Crystal record: Cs3RbCd2Sn2Te8 (P222)

Cs3RbCd2Sn2Te8 was built from Rb2CdSnTe4 (I-42m; itself a constructed crystal) by replacing 75% of the Rb by Cs in an ordered pattern.

Structure relaxed by HSE06 in the program VASP. Relaxed separately: r2SCAN (VASP).

Computing times, on virtual CPUs of a shared Intel Xeon server
Method | k-points | One run
HSE06 (VASP) | 2×2×2 | 8.4 min on 16 CPUs
r2SCAN (VASP) | 4×3×3 | 4.5 min on 8 CPUs
LC-ωPBE (VASP) | 2×2×2 | 6.6 min on 16 CPUs
One run is the wall time to compute the 16-atom cell from scratch, at fixed geometry with those k-points, plus any analysis of its bands, orbitals and charges, which differs between methods. Semilocal runs correct the energies, forces and stresses of HSE06 (VASP) for a coarse k-mesh, and a single run's time leaves them out.

Spin-orbit coupling is left out of the properties listed below, though the crystal holds Te. The HSE06 k-mesh is coarse, which can put its gap about 0.05 eV off.

The crystal is orthorhombic (P222). Its primitive cell in fractional coordinates:
a, b, c = 7.573, 9.232, 9.199 Å; α, β, γ = 90°, 90°, 90°
Cs 0 0 0.5
Cs 0.5 0.5 0
Cs 0.5 0 0.5
Rb 0 0.5 0
Cd 0 0 0
Cd 0.5 0.5 0.5
Sn 0.5 0 0
Sn 0 0.5 0.5
Te 0.7382 0.1628 0.8395
Te 0.2361 0.6594 0.3356
Te 0.2618 0.1628 0.1605
Te 0.7639 0.6594 0.6644
Te 0.7382 0.8372 0.1605
Te 0.2361 0.3406 0.6644
Te 0.7639 0.3406 0.3356
Te 0.2618 0.8372 0.8395

At 0 K, the machine-learned potential PET-MAD-S 1.6+D3(BJ) finds no imaginary vibration in a supercell of 64 atoms.

Band gap (eV): HSE06 gives 1.74, r2SCAN gives 1.22
Formation energy (eV/atom): HSE06 gives −0.770, r2SCAN gives −0.817
Volume per atom (Å³): HSE06 gives 40.20, r2SCAN gives 39.85

In HSE06 the gap is direct in this ordered cell; the valence edge is mainly Te p; the conduction edge is mainly Te p and Sn s. LC-ωPBE typically makes a semiconductor's gap 4.5 eV too wide. The hybrid LC-ωPBE in the program VASP disagrees on the band gap, giving 6.11 eV. PBEsol in the program GPAW disagrees on the band gap, giving 0.76 eV.